Relaxed structures: Pnma NiGe(101) on I4/mmm La2O2Te(101)

4 cells of NiGe(101) on 4 of La2O2Te(101), with [10-1] along [010]; the film is strained by +4.8% and +0.0% in the plane and −0.7% along its normal. The learned potential PET-MAD placed the film on the substrate, for up to three pairs of terminations. DFT then relaxed up to 6 Å on each side of the interface, with the rest of the substrate held and the rest of the film rigid, and the same atoms of each slab alone.

The interface (48 Ge, 40 La, 48 Ni, 40 O and 20 Te atoms), relaxed in r2SCAN+rVV10:
196
Lattice="-8.226 0 0 0 -13.7021 0 0 0 43.2" pbc="T T F"
La -4.113 -13.298 6.54
La 0 -13.298 6.54
La -6.17 -6.447 6.54
La -2.057 -6.447 6.54
O -6.17 -12.298 6.676
O -2.057 -12.298 6.676
O -4.113 -5.447 6.676
O 0 -5.447 6.676
Te -4.112 -8.894 7.599
Te 0.001 -8.894 7.599
Te -6.169 -2.043 7.599
Te -2.056 -2.043 7.599
O -4.113 -12.569 8.639
O 0 -12.569 8.639
O -6.169 -5.718 8.639
O -2.056 -5.718 8.639
La -6.169 -11.399 8.891
La -2.056 -11.399 8.891
La -4.113 -4.548 8.891
La 0 -4.548 8.891
La -6.17 -7.463 10.274
La -2.057 -7.463 10.274
La -4.113 -0.612 10.274
La 0 -0.612 10.274
O -6.17 -13.124 10.575
O -2.057 -13.124 10.575
O -4.113 -6.273 10.575
O 0 -6.273 10.575
Te -4.113 -9.998 11.548
Te 0 -9.998 11.548
Te -6.17 -3.147 11.548
Te -2.057 -3.147 11.548
O -6.17 -6.881 12.529
O -2.057 -6.881 12.529
O -4.113 -0.03 12.529
O 0 -0.03 12.529
La -6.17 -12.592 12.888
La -2.057 -12.592 12.888
La -4.113 -5.741 12.888
La 0 -5.741 12.888
La -6.17 -8.639 14.132
La -2.057 -8.639 14.132
La -4.113 -1.788 14.132
La 0 -1.788 14.132
O -4.113 -7.499 14.49
O 0 -7.499 14.49
O -6.17 -0.648 14.49
O -2.057 -0.648 14.49
Te -4.113 -11.233 15.471
Te 0 -11.233 15.471
Te -6.17 -4.382 15.471
Te -2.057 -4.382 15.471
O -6.17 -8.116 16.452
O -2.057 -8.116 16.452
O -4.113 -1.265 16.452
O 0 -1.265 16.452
La -4.113 -6.976 16.811
La 0 -6.976 16.811
La -6.17 -0.125 16.811
La -2.057 -0.125 16.811
La -6.17 -9.874 18.055
La -2.057 -9.874 18.055
La -4.113 -3.023 18.055
La 0 -3.023 18.055
O -4.113 -8.733 18.414
O 0 -8.733 18.414
O -6.17 -1.882 18.414
O -2.057 -1.882 18.414
Te -4.113 -12.468 19.395
Te 0 -12.468 19.395
Te -6.17 -5.617 19.395
Te -2.057 -5.617 19.395
O -6.174 -9.35 20.344
O -2.062 -9.337 20.362
O 0.001 -2.522 20.394
O -4.101 -2.45 20.412
La -4.124 -8.172 20.695
La -8.224 -8.122 20.674
La -6.196 -1.344 20.662
La -2.017 -1.338 20.685
La -6.22 -11.039 22.034
La -2.028 -11.014 22.064
La -4.079 -4.241 22.096
La -8.225 -4.146 22.21
O -8.202 -9.873 22.256
O -4.164 -9.947 22.3
O -6.126 -3.041 22.332
O -2.07 -2.993 22.395
Te -8.21 -13.58 23.193
Te -6.149 -6.733 23.181
Te -2.065 -6.647 23.216
O -2.042 -10.039 24.132
O -6.257 -10.313 24.354
La -0.093 -8.956 24.422
Te -4 -13.089 24.508
La -4.064 -9.111 24.477
O -4.077 -3.508 24.502
La -6.051 -2.238 24.494
O -8.186 -3.129 24.551
La -2.09 -2.259 24.635
Ge -6.327 -11.043 26.116
Ni -4.082 -4.145 26.444
Ni -4.086 -11.421 26.647
Ni -8.118 -2.653 26.65
Ni -4.118 -0.601 26.739
Ni -8.096 -12.517 26.797
Ge -6.424 -7.768 26.82
Ge -6.442 -4.45 26.796
Ni -4.048 -7.621 26.92
Ni -8.146 -6.087 26.865
Ge -6.531 -0.576 26.924
Ni -8.078 -9.804 27.049
Ge -1.744 -11.146 27.196
Ge -1.655 -7.712 27.233
Ge -1.609 -4.318 27.186
Ge -1.486 -0.703 27.301
Ge -3.752 -9.534 28.095
Ge -3.697 -2.471 28.074
Ge -3.71 -5.769 28.161
Ge -3.669 -12.827 28.398
Ge -7.126 -2.536 28.795
Ge -7.08 -12.734 28.931
Ge -7.078 -5.94 28.927
Ni -1.268 -2.549 28.92
Ni -1.244 -12.777 29.049
Ni -5.353 -11.089 29.042
Ni -1.326 -9.406 29.004
Ge -7.034 -9.322 29.02
Ni -5.383 -7.608 29.044
Ni -1.302 -5.923 29.002
Ni -5.334 -4.133 28.955
Ni -5.379 -0.844 29.01
Ni -7.761 -11.069 30.49
Ni -3.636 -9.372 30.481
Ni -7.772 -7.621 30.519
Ni -3.649 -5.883 30.498
Ni -7.744 -4.206 30.485
Ni -3.652 -2.507 30.457
Ni -7.73 -0.811 30.462
Ni -3.639 -12.842 30.641
Ge -1.933 -11.082 30.619
Ge -1.935 -7.646 30.561
Ge -1.907 -4.201 30.577
Ge -1.888 -0.846 30.565
Ge -5.259 -11.067 31.293
Ge -5.231 -7.638 31.295
Ge -5.287 -4.207 31.26
Ge -5.301 -0.816 31.296
Ge -7.454 -12.78 32.113
Ge -7.454 -9.354 32.113
Ge -7.454 -5.929 32.113
Ge -7.454 -2.503 32.113
Ge -2.598 -12.78 32.805
Ni -0.859 -11.067 32.821
Ge -2.598 -9.355 32.805
Ni -0.859 -7.641 32.821
Ge -2.598 -5.929 32.805
Ni -0.859 -4.216 32.821
Ge -2.598 -2.504 32.805
Ni -0.859 -0.79 32.821
Ni -4.978 -12.781 32.892
Ni -4.978 -9.356 32.892
Ni -4.978 -5.93 32.892
Ni -4.978 -2.505 32.892
Ni -7.239 -12.783 34.391
Ni -3.122 -11.066 34.386
Ni -7.239 -9.357 34.391
Ni -3.122 -7.641 34.386
Ni -7.239 -5.932 34.391
Ni -3.122 -4.215 34.386
Ni -7.239 -2.506 34.391
Ni -3.122 -0.79 34.386
Ge -5.548 -11.07 34.514
Ge -5.548 -7.644 34.514
Ge -5.548 -4.219 34.514
Ge -5.548 -0.793 34.514
Ge -0.695 -11.069 35.128
Ge -0.695 -7.643 35.128
Ge -0.695 -4.218 35.128
Ge -0.695 -0.792 35.128
Ge -2.787 -12.78 36.202
Ge -2.787 -9.354 36.202
Ge -2.787 -5.929 36.202
Ge -2.787 -2.503 36.202
Ni -0.384 -12.782 36.595
Ni -4.518 -11.071 36.574
Ni -0.384 -9.356 36.595
Ni -4.518 -7.645 36.574
Ni -0.384 -5.931 36.595
Ni -4.518 -4.22 36.574
Ni -0.384 -2.505 36.595
Ni -4.518 -0.794 36.574
Ge -6.222 -12.783 36.715
Ge -6.222 -9.358 36.715
Ge -6.222 -5.932 36.715
Ge -6.222 -2.507 36.715

The strained slab of Pnma NiGe(101) alone (48 Ge and 48 Ni atoms), relaxed in r2SCAN+rVV10:
96
Lattice="-8.226 0 0 0 -13.7021 0 0 0 24" pbc="T T F"
Ge -6.386 -11.076 7.002
Ge -6.39 -7.65 7.004
Ge -6.386 -4.224 7.002
Ge -6.39 -0.799 7.004
Ni -8.084 -12.783 7.129
Ni -4.016 -11.076 7.111
Ni -8.084 -9.367 7.129
Ni -4.016 -7.65 7.11
Ni -8.084 -5.933 7.129
Ni -4.016 -4.224 7.111
Ni -8.084 -2.516 7.129
Ni -4.016 -0.799 7.111
Ge -1.596 -11.076 7.495
Ge -1.592 -7.65 7.496
Ge -1.596 -4.225 7.495
Ge -1.592 -0.799 7.496
Ge -3.638 -12.789 8.547
Ge -3.638 -9.363 8.548
Ge -3.638 -5.937 8.548
Ge -3.638 -2.512 8.548
Ge -7.048 -12.789 9.193
Ge -7.048 -9.363 9.193
Ge -7.048 -5.938 9.193
Ge -7.048 -2.512 9.193
Ni -1.236 -12.789 9.319
Ni -5.36 -11.076 9.325
Ni -1.236 -9.362 9.319
Ni -5.36 -7.65 9.324
Ni -1.236 -5.938 9.319
Ni -5.36 -4.225 9.325
Ni -1.236 -2.511 9.319
Ni -5.36 -0.799 9.324
Ni -7.705 -11.076 10.807
Ni -7.706 -7.65 10.807
Ni -7.705 -4.225 10.807
Ni -7.706 -0.799 10.807
Ni -3.604 -12.788 10.865
Ge -1.866 -11.076 10.897
Ni -3.604 -9.364 10.865
Ge -1.867 -7.65 10.897
Ni -3.604 -5.937 10.865
Ge -1.866 -4.225 10.897
Ni -3.604 -2.513 10.865
Ge -1.867 -0.799 10.897
Ge -5.239 -11.077 11.599
Ge -5.239 -7.651 11.599
Ge -5.239 -4.225 11.599
Ge -5.239 -0.8 11.599
Ge -7.409 -12.788 12.427
Ge -7.409 -9.362 12.427
Ge -7.409 -5.937 12.427
Ge -7.409 -2.511 12.427
Ge -2.552 -12.789 13.119
Ni -0.814 -11.075 13.135
Ge -2.552 -9.363 13.119
Ni -0.814 -7.65 13.135
Ge -2.552 -5.937 13.119
Ni -0.814 -4.224 13.135
Ge -2.552 -2.512 13.119
Ni -0.814 -0.799 13.135
Ni -4.933 -12.79 13.206
Ni -4.933 -9.364 13.206
Ni -4.933 -5.939 13.206
Ni -4.933 -2.513 13.206
Ni -7.194 -12.791 14.705
Ni -3.077 -11.075 14.7
Ni -7.194 -9.366 14.705
Ni -3.077 -7.649 14.7
Ni -7.194 -5.94 14.705
Ni -3.077 -4.224 14.7
Ni -7.194 -2.515 14.705
Ni -3.077 -0.798 14.7
Ge -5.502 -11.078 14.828
Ge -5.502 -7.653 14.828
Ge -5.502 -4.227 14.828
Ge -5.502 -0.802 14.828
Ge -0.65 -11.077 15.442
Ge -0.65 -7.652 15.442
Ge -0.65 -4.226 15.442
Ge -0.65 -0.801 15.442
Ge -2.741 -12.788 16.516
Ge -2.741 -9.363 16.516
Ge -2.741 -5.937 16.516
Ge -2.741 -2.512 16.516
Ni -0.338 -12.79 16.909
Ni -4.473 -11.079 16.888
Ni -0.338 -9.364 16.909
Ni -4.473 -7.654 16.888
Ni -0.338 -5.939 16.909
Ni -4.473 -4.228 16.888
Ni -0.338 -2.513 16.909
Ni -4.473 -0.803 16.888
Ge -6.176 -12.792 17.029
Ge -6.176 -9.366 17.029
Ge -6.176 -5.94 17.029
Ge -6.176 -2.515 17.029

The interface (48 Ge, 40 La, 48 Ni, 40 O and 20 Te atoms), relaxed in r2SCAN+rVV10:
196
Lattice="-8.226 0 0 0 -13.7021 0 0 0 44.8" pbc="T T F"
La -4.113 -13.298 7.103
La 0 -13.298 7.103
La -6.17 -6.447 7.103
La -2.057 -6.447 7.103
O -6.17 -12.298 7.24
O -2.057 -12.298 7.24
O -4.113 -5.447 7.24
O 0 -5.447 7.24
Te -4.112 -8.894 8.163
Te 0.001 -8.894 8.163
Te -6.169 -2.043 8.163
Te -2.056 -2.043 8.163
O -4.113 -12.569 9.203
O 0 -12.569 9.203
O -6.169 -5.718 9.203
O -2.056 -5.718 9.203
La -6.169 -11.399 9.455
La -2.056 -11.399 9.455
La -4.113 -4.548 9.455
La 0 -4.548 9.455
La -6.17 -7.463 10.838
La -2.057 -7.463 10.838
La -4.113 -0.612 10.838
La 0 -0.612 10.838
O -6.17 -13.124 11.139
O -2.057 -13.124 11.139
O -4.113 -6.273 11.139
O 0 -6.273 11.139
Te -4.113 -9.998 12.112
Te 0 -9.998 12.112
Te -6.17 -3.147 12.112
Te -2.057 -3.147 12.112
O -6.17 -6.881 13.092
O -2.057 -6.881 13.092
O -4.113 -0.03 13.092
O 0 -0.03 13.092
La -6.17 -12.592 13.451
La -2.057 -12.592 13.451
La -4.113 -5.741 13.451
La 0 -5.741 13.451
La -6.17 -8.639 14.695
La -2.057 -8.639 14.695
La -4.113 -1.788 14.695
La 0 -1.788 14.695
O -4.113 -7.499 15.054
O 0 -7.499 15.054
O -6.17 -0.648 15.054
O -2.057 -0.648 15.054
Te -4.113 -11.233 16.035
Te 0 -11.233 16.035
Te -6.17 -4.382 16.035
Te -2.057 -4.382 16.035
O -6.17 -8.116 17.016
O -2.057 -8.116 17.016
O -4.113 -1.265 17.016
O 0 -1.265 17.016
La -4.113 -6.976 17.375
La 0 -6.976 17.375
La -6.17 -0.125 17.375
La -2.057 -0.125 17.375
La -6.17 -9.874 18.619
La -2.057 -9.874 18.619
La -4.113 -3.023 18.619
La 0 -3.023 18.619
O -4.113 -8.733 18.977
O 0 -8.733 18.977
O -6.17 -1.882 18.977
O -2.057 -1.882 18.977
Te -4.113 -12.468 19.958
Te 0 -12.468 19.958
Te -6.17 -5.617 19.958
Te -2.057 -5.617 19.958
O -6.163 -9.369 20.941
O -8.22 -2.484 20.923
O -4.105 -2.495 20.919
O -2.07 -9.362 20.963
La -4.119 -8.19 21.277
La -0.001 -8.194 21.257
La -6.158 -1.333 21.274
La -2.054 -1.312 21.251
La -6.146 -11.102 22.61
La -4.089 -4.198 22.641
La -0.007 -4.199 22.624
La -2.082 -11.083 22.655
O -2.061 -3.038 22.842
O -8.181 -9.951 22.885
O -6.143 -3.079 22.866
O -4.172 -9.894 22.971
Te -4.075 -13.592 23.839
Te -8.111 -13.569 23.859
Te -6.219 -6.783 23.859
Te -2.08 -6.729 23.883
O -0.01 -3.342 24.747
O -2.075 -10.171 24.816
O -4.064 -3.367 24.853
La -0.079 -9.162 25.029
La -2.053 -2.269 25.022
La -6.167 -2.44 25.087
O -6.186 -10.379 25.183
La -4.036 -9.119 25.171
Ge -6.081 -11.153 26.889
Ge -6.401 -7.314 26.945
Ge -6.659 -13.641 26.955
Ge -2.012 -6.768 27.327
Ge -5.978 -4.838 27.312
Ge -1.951 -13.542 27.55
Ge -1.681 -10.247 27.723
Ni -4.288 -13.558 27.77
Ni -0.068 -12.024 27.793
Ni -0.22 -8.129 27.827
Ni -0.034 -5.45 27.82
Ge -1.37 -3.448 27.85
Ni -4.263 -6.659 27.87
Ni -3.947 -3.642 27.934
Ni -0.185 -1.278 27.85
Ni -4.07 -10.453 28.031
Ge -4.791 -1.753 29.138
Ge -4.814 -8.562 29.245
Ni -2.462 -8.526 29.211
Ni -2.322 -5.199 29.244
Ni -2.434 -1.764 29.214
Ni -2.392 -11.991 29.307
Ni -6.493 -10.315 29.277
Ni -6.486 -3.516 29.304
Ni -6.502 -6.795 29.372
Ni -6.55 -0.042 29.362
Ge -4.804 -12.096 29.487
Ge -4.685 -5.145 29.579
Ge -8.164 -11.994 30.041
Ge -8.103 -8.582 30.016
Ge -8.095 -1.759 30.035
Ge -8.18 -5.161 30.064
Ge -2.115 -10.239 30.877
Ge -2.081 -6.898 30.892
Ge -2.1 -3.428 30.877
Ge -2.099 -0.049 30.864
Ge -5.47 -10.271 31.511
Ge -5.476 -3.413 31.535
Ge -5.482 -0.042 31.544
Ni -3.747 -8.569 31.646
Ge -5.463 -6.876 31.563
Ni -3.762 -1.726 31.618
Ni -3.744 -12.016 31.652
Ni -7.855 -10.272 31.656
Ni -7.855 -6.883 31.683
Ni -3.698 -5.134 31.687
Ni -7.865 -3.444 31.675
Ni -7.878 -0.025 31.674
Ni -6.097 -12.002 33.154
Ni -1.984 -10.292 33.22
Ni -6.097 -8.576 33.154
Ni -1.984 -6.866 33.22
Ni -6.097 -5.15 33.154
Ni -1.984 -3.441 33.22
Ni -6.097 -1.725 33.154
Ni -1.984 -0.015 33.22
Ge -0.264 -12.005 33.276
Ge -0.264 -8.58 33.276
Ge -0.264 -5.154 33.276
Ge -0.264 -1.729 33.276
Ge -3.619 -12.005 33.947
Ge -3.619 -8.579 33.947
Ge -3.619 -5.154 33.947
Ge -3.619 -1.728 33.947
Ge -5.794 -10.289 34.794
Ge -5.794 -6.864 34.794
Ge -5.794 -3.438 34.794
Ge -5.794 -0.012 34.794
Ni -7.422 -12.002 35.449
Ni -7.422 -8.577 35.449
Ni -7.422 -5.151 35.449
Ni -7.422 -1.726 35.449
Ge -0.947 -10.291 35.478
Ge -0.947 -6.866 35.478
Ge -0.947 -3.44 35.478
Ge -0.947 -0.015 35.478
Ni -3.357 -10.292 35.597
Ni -3.357 -6.866 35.597
Ni -3.357 -3.441 35.597
Ni -3.357 -0.015 35.597
Ni -1.639 -12.005 36.888
Ni -1.639 -8.579 36.888
Ni -1.639 -5.154 36.888
Ni -1.639 -1.728 36.888
Ni -5.809 -10.292 37.068
Ni -5.809 -6.867 37.068
Ni -5.809 -3.441 37.068
Ni -5.809 -0.016 37.068
Ge -4.052 -12.007 37.164
Ge -4.052 -8.581 37.164
Ge -4.052 -5.156 37.164
Ge -4.052 -1.73 37.164
Ge -7.549 -12.014 37.764
Ge -7.549 -8.589 37.764
Ge -7.549 -5.163 37.764
Ge -7.549 -1.738 37.764

The strained slab of Pnma NiGe(101) alone (48 Ge and 48 Ni atoms), relaxed in r2SCAN+rVV10:
96
Lattice="-8.226 0 0 0 -13.7021 0 0 0 24" pbc="T T F"
Ge -6.404 -9.791 6.601
Ge -6.399 -2.932 6.602
Ge -5.972 -12.39 6.873
Ge -5.971 -5.534 6.874
Ge -1.957 -10.396 7.154
Ge -1.955 -3.545 7.153
Ge -1.454 -6.885 7.313
Ge -1.454 -0.035 7.312
Ni -0.012 -11.764 7.441
Ni -0.186 -8.96 7.418
Ni -0.011 -4.914 7.442
Ni -0.184 -2.108 7.419
Ni -4.254 -10.493 7.489
Ni -4.252 -3.642 7.489
Ni -3.957 -13.555 7.643
Ni -3.956 -6.702 7.642
Ni -2.399 -8.558 8.83
Ni -2.397 -1.708 8.831
Ni -6.439 -13.652 8.937
Ni -2.301 -12.04 8.912
Ge -4.76 -8.578 8.854
Ni -6.439 -6.798 8.936
Ni -2.301 -5.188 8.912
Ge -4.758 -1.727 8.856
Ni -6.478 -10.367 8.969
Ni -6.478 -3.517 8.969
Ge -4.672 -11.99 9.197
Ge -4.671 -5.138 9.198
Ge -8.049 -8.592 9.605
Ge -8.05 -1.742 9.606
Ge -8.149 -12.039 9.678
Ge -8.149 -5.188 9.679
Ge -2.034 -10.268 10.488
Ge -2.06 -6.921 10.519
Ge -2.033 -3.417 10.489
Ge -2.059 -0.069 10.519
Ge -5.429 -10.296 11.176
Ge -5.411 -6.912 11.166
Ge -5.429 -3.445 11.177
Ge -5.411 -0.061 11.166
Ni -3.648 -12.009 11.304
Ni -7.817 -10.294 11.28
Ni -3.701 -8.622 11.255
Ni -7.806 -6.918 11.278
Ni -3.648 -5.159 11.304
Ni -7.816 -3.444 11.281
Ni -3.701 -1.771 11.256
Ni -7.806 -0.066 11.278
Ni -6.017 -12.03 12.781
Ni -1.904 -10.32 12.847
Ni -6.017 -8.604 12.781
Ni -1.904 -6.894 12.847
Ni -6.017 -5.178 12.781
Ni -1.904 -3.469 12.847
Ni -6.017 -1.753 12.781
Ni -1.904 -0.043 12.847
Ge -0.184 -12.033 12.902
Ge -0.184 -8.608 12.902
Ge -0.184 -5.182 12.902
Ge -0.184 -1.757 12.902
Ge -3.539 -12.033 13.574
Ge -3.539 -8.607 13.574
Ge -3.539 -5.182 13.574
Ge -3.539 -1.757 13.574
Ge -5.714 -10.317 14.421
Ge -5.714 -6.892 14.421
Ge -5.714 -3.466 14.421
Ge -5.714 -0.041 14.421
Ni -7.342 -12.03 15.076
Ge -0.867 -10.319 15.105
Ni -7.342 -8.605 15.076
Ge -0.867 -6.894 15.105
Ni -7.342 -5.179 15.076
Ge -0.867 -3.468 15.105
Ni -7.342 -1.754 15.076
Ge -0.867 -0.043 15.105
Ni -3.277 -10.32 15.223
Ni -3.277 -6.894 15.223
Ni -3.277 -3.469 15.223
Ni -3.277 -0.043 15.223
Ni -1.559 -12.033 16.515
Ni -1.559 -8.607 16.515
Ni -1.559 -5.182 16.515
Ni -1.559 -1.756 16.515
Ni -5.729 -10.32 16.695
Ni -5.729 -6.895 16.695
Ni -5.729 -3.469 16.695
Ni -5.729 -0.044 16.695
Ge -3.972 -12.035 16.791
Ge -3.972 -8.609 16.791
Ge -3.972 -5.184 16.791
Ge -3.972 -1.758 16.791
Ge -7.468 -12.043 17.391
Ge -7.468 -8.617 17.391
Ge -7.468 -5.192 17.391
Ge -7.468 -1.766 17.391
